Relaxed surfaces of RhAs2 (P21/c)

Miller indices refer to the conventional cell with roughly a = 6.1 Å, b = 6.1 Å, c = 6.2 Å, beta = 114.4°. A slab's termination, or an adsorbate's site, needn't be the most stable one. Unless it was free, the lattice is the bulk crystal's, which may come from another functional.

A (100) slab (16 As and 8 Rh atoms), relaxed in r2SCAN:
24
Lattice="6.1053 0 0 0 6.1779 0 0 0 23.715" pbc="T T F"
As 3.829 1.863 7.285
As 5.329 4.952 7.285
Rh 6.048 0.979 7.883
Rh 3.11 4.068 7.883
As 2.247 0.182 8.077
As 0.806 3.271 8.077
As 5.311 0.258 10.005
As 3.847 3.347 10.005
Rh 0.003 2.535 10.344
Rh 3.05 5.624 10.344
As 2.277 1.739 10.993
As 0.776 4.828 10.993
As 5.33 2.539 12.722
As 3.828 5.628 12.722
Rh 3.055 1.743 13.371
Rh 6.103 4.832 13.371
As 0.794 0.931 13.71
As 2.258 4.019 13.71
As 3.858 1.007 15.638
As 5.3 4.096 15.638
Rh 0.057 0.209 15.832
Rh 2.996 3.298 15.832
As 0.776 2.415 16.43
As 2.276 5.504 16.43

A (001) slab (16 As and 8 Rh atoms), relaxed in r2SCAN:
24
Lattice="6.092 0 0 0 6.1053 0 0 0 24.1356" pbc="T T F"
As 4.793 0.772 7.411
As 1.624 2.237 7.514
Rh 3.858 2.975 7.81
Rh 0.832 0.056 8.135
As 3.109 5.26 8.131
As 0.013 3.821 8.393
As 3.53 2.252 10.057
As 0.307 0.779 10.3
Rh 2.605 6.087 10.439
Rh 5.707 3.035 10.888
As 1.908 3.845 11.014
As 4.798 5.314 11.328
As 2.327 0.791 12.807
As 5.217 2.26 13.122
Rh 1.418 3.071 13.248
Rh 4.52 0.018 13.697
As 0.726 5.326 13.835
As 3.595 3.853 14.078
As 1.02 2.284 15.742
As 4.016 0.845 16.005
Rh 0.201 6.05 16.001
Rh 3.267 3.13 16.325
As 5.501 3.868 16.622
As 2.332 5.333 16.725

A (010) slab (16 As and 8 Rh atoms), relaxed in r2SCAN:
24
Lattice="6.092 0 0 2.5296 5.6363 0 0 0 25.0741" pbc="T T F"
As 5.799 3.811 7.127
As 1.159 0.715 7.219
Rh 5.165 1.694 8.097
Rh 3.56 4.023 8.089
As 2.825 1.78 8.704
As 7.344 4.89 8.699
As 6.081 2.083 10.243
As 4.139 4.621 10.238
Rh 2.193 1.193 11.013
Rh 6.444 4.443 11.024
As 4.484 1.019 11.786
As 2.538 3.545 11.784
As 1.273 0.727 13.29
As 5.749 3.837 13.288
Rh 5.179 1.625 14.05
Rh 3.458 4.011 14.061
As 2.874 1.803 14.836
As 7.346 4.901 14.831
As 6.079 2.072 16.375
As 4.09 4.598 16.37
Rh 2.295 1.205 16.985
Rh 6.43 4.512 16.977
As 4.534 0.992 17.947
As 2.424 3.533 17.855
